Relaxed point defects in Ti3VC4 (Cmmm)

Each is one defect in a periodic cell, named by the atoms that it adds and removes. Nearby atoms may have rearranged, and its site needn't be the most stable one. Unless it was free, the lattice is the bulk crystal's, which may come from another functional.

One C vacancy (C47Ti36V12), relaxed in r2SCAN:
95
Lattice="6.0568 -8.5467 0 6.0568 8.5467 0 -6.0568 0 9.075" pbc="T T T"
C 6.06 -6.397 0.008
C 6.06 -2.174 0
C 3.019 -2.085 0.005
C 9.082 -2.116 0.002
Ti 6.086 0 0.006
V 9.067 0 0.009
C 3.019 2.085 0.005
C 9.082 2.116 0.002
C 6.06 2.174 0
C 6.06 6.397 0.008
Ti 4.552 -6.415 1.512
C 4.579 -4.269 1.512
C 7.536 -4.296 1.512
Ti 1.496 -2.229 1.512
Ti 4.518 -2.115 1.512
Ti 7.571 -2.139 1.512
C 4.474 0 1.512
C 7.608 0 1.512
C 10.573 0 1.512
Ti 4.518 2.115 1.512
Ti 7.571 2.139 1.512
Ti 1.496 2.229 1.512
C 4.579 4.269 1.512
C 7.536 4.296 1.512
Ti 4.552 6.415 1.512
C 3.025 -6.431 3.023
Ti 3.036 -4.283 3.031
V 6.041 -4.255 3.037
C 6.06 -2.174 3.025
C 0.003 -2.15 3.017
C 3.019 -2.085 3.02
Ti 6.086 0 3.019
V 9.067 0 3.016
C 0.003 2.15 3.017
C 3.019 2.085 3.02
C 6.06 2.174 3.025
Ti 3.036 4.283 3.031
V 6.041 4.255 3.037
C 3.025 6.431 3.023
Ti -0.095 0 3.102
V 3.141 0 3.173
Ti 1.515 -6.4 4.539
Ti 4.536 -6.397 4.546
C 1.475 -4.274 4.542
C 4.578 -4.272 4.527
Ti 1.515 -2.125 4.526
C -1.54 0 4.527
C 1.553 0 4.519
C 4.497 0 4.523
C 7.612 0 4.543
Ti 1.515 2.125 4.526
C 1.475 4.274 4.542
C 4.578 4.272 4.527
Ti 1.515 6.4 4.539
Ti 4.536 6.397 4.546
Ti 4.556 -2.158 4.55
Ti 4.556 2.158 4.55
C 3.028 -6.434 6.044
V 0.013 -4.273 6.05
Ti 3.025 -4.273 6.05
C 6.058 -2.166 6.049
V -3.04 0 6.01
Ti 6.07 0 6.041
C 6.058 2.166 6.049
V 0.013 4.273 6.05
Ti 3.025 4.273 6.05
C 3.028 6.434 6.044
C 0.001 -2.166 6.051
C 3.028 -2.113 6.056
Ti 0.013 0 6.059
V 3.017 0 6.089
C 3.028 2.113 6.056
C 0.001 2.166 6.051
Ti -1.501 -2.158 7.55
Ti -1.501 2.158 7.55
Ti 1.515 -6.422 7.574
C -1.479 -4.272 7.572
C 1.475 -4.273 7.558
Ti 1.515 -2.146 7.561
Ti 4.536 -2.15 7.554
C -4.503 0 7.581
C -1.559 0 7.577
C 1.555 0 7.557
C 4.517 0 7.573
Ti 1.515 2.146 7.561
Ti 4.536 2.15 7.554
C -1.479 4.272 7.572
C 1.475 4.273 7.558
Ti 1.515 6.422 7.574
V -2.916 0 8.927
Ti 5.962 0 8.998
V -0.016 -4.255 9.063
Ti 3.036 -4.264 9.069
V -0.016 4.255 9.063
Ti 3.036 4.264 9.069
